Relaxed point defects in Gd2Mo3O12 (P-421m)

Each is one defect in a periodic cell, named by the atoms that it adds and removes. Nearby atoms may have rearranged, and its site needn't be the most stable one. Unless it was free, the lattice is the bulk crystal's, which may come from another functional.

One interstitial Mo atom (Gd8Mo13O48, net moment 4 μB), relaxed in r2SCAN with the lattice free:
69
Lattice="-7.4127 -7.402 0.0361 -7.3797 7.3692 -0.0358 -0.0496 -22.1057 -10.6448" pbc="T T T"
Mo -10.985 -18.294 -10.624
Mo -7.521 -14.772 -10.64
Mo -6.001 -27.557 -10.497
O -6.981 -23.607 -9.715
O -5.122 -18.039 -9.688
O -9.602 -18.767 -9.638
O -2.347 -18.688 -9.574
O -12.608 -18.446 -9.597
O -7.151 -16.139 -9.582
O -7.687 -20.837 -9.536
O -7.697 -13.248 -9.5
Gd -13.37 -17.143 -7.877
Gd -8.787 -19.864 -7.815
Gd -6.028 -17.023 -7.844
Gd -8.86 -12.395 -7.791
O -11.087 -16.532 -7.628
O -5.403 -14.733 -7.565
O -11.116 -13.052 -7.572
O -13.422 -14.832 -7.454
O -2.015 -14.734 -7.52
O -3.732 -17.093 -7.359
O -8.814 -14.709 -7.37
O -3.664 -12.383 -7.362
O -8.279 -10.043 -7.367
O -6.423 -19.358 -7.334
O -8.388 -17.532 -7.294
O -6.502 -12.055 -7.241
Mo -12.707 -13.335 -6.888
Mo -2.246 -16.327 -6.821
Mo -9.533 -16.221 -6.847
Mo -5.146 -13.16 -6.819
O -5.798 -9.715 -5.554
O -6.079 -16.83 -5.513
O -1.285 -12.612 -5.524
O -9.018 -12.311 -5.444
O -5.186 -6.032 -5.177
O -5.063 -13.328 -5.08
O -9.683 -8.856 -5.109
O -2.288 -8.748 -5.141
Mo -5.801 -2.165 -3.852
Mo -5.864 -9.508 -3.813
Mo -8.921 -5.181 -3.826
Mo -8.913 -12.581 -3.714
O -5.074 -3.71 -3.446
O -9.638 -3.644 -3.377
O -7.366 -13.299 -3.305
O -7.404 -8.809 -3.339
O -4.584 -8.352 -3.296
O -12.058 -8.292 -3.289
O -10.106 -6.446 -3.349
O -2.759 -6.369 -3.25
O -7.354 -1.923 -3.063
O -5.591 -11.062 -3.041
O -7.373 -5.446 -3.039
O -9.181 -11.054 -2.886
Gd -5.083 -6.013 -2.864
Gd -9.713 -8.741 -2.768
Gd -12.443 -5.966 -2.786
Gd -9.643 -1.373 -2.82
O -8.856 -7.532 -1.066
O -6 -7.109 -1.045
O -11.325 -5.061 -1.025
O -4.249 -5.015 -0.952
O -10.679 -2.283 -1.012
O -3.444 -2.147 -0.995
O -8.709 -0.302 -1.039
O -5.94 0.382 -1.031
Mo -11.056 -3.665 0.016
Mo -7.305 -0.052 -0.006
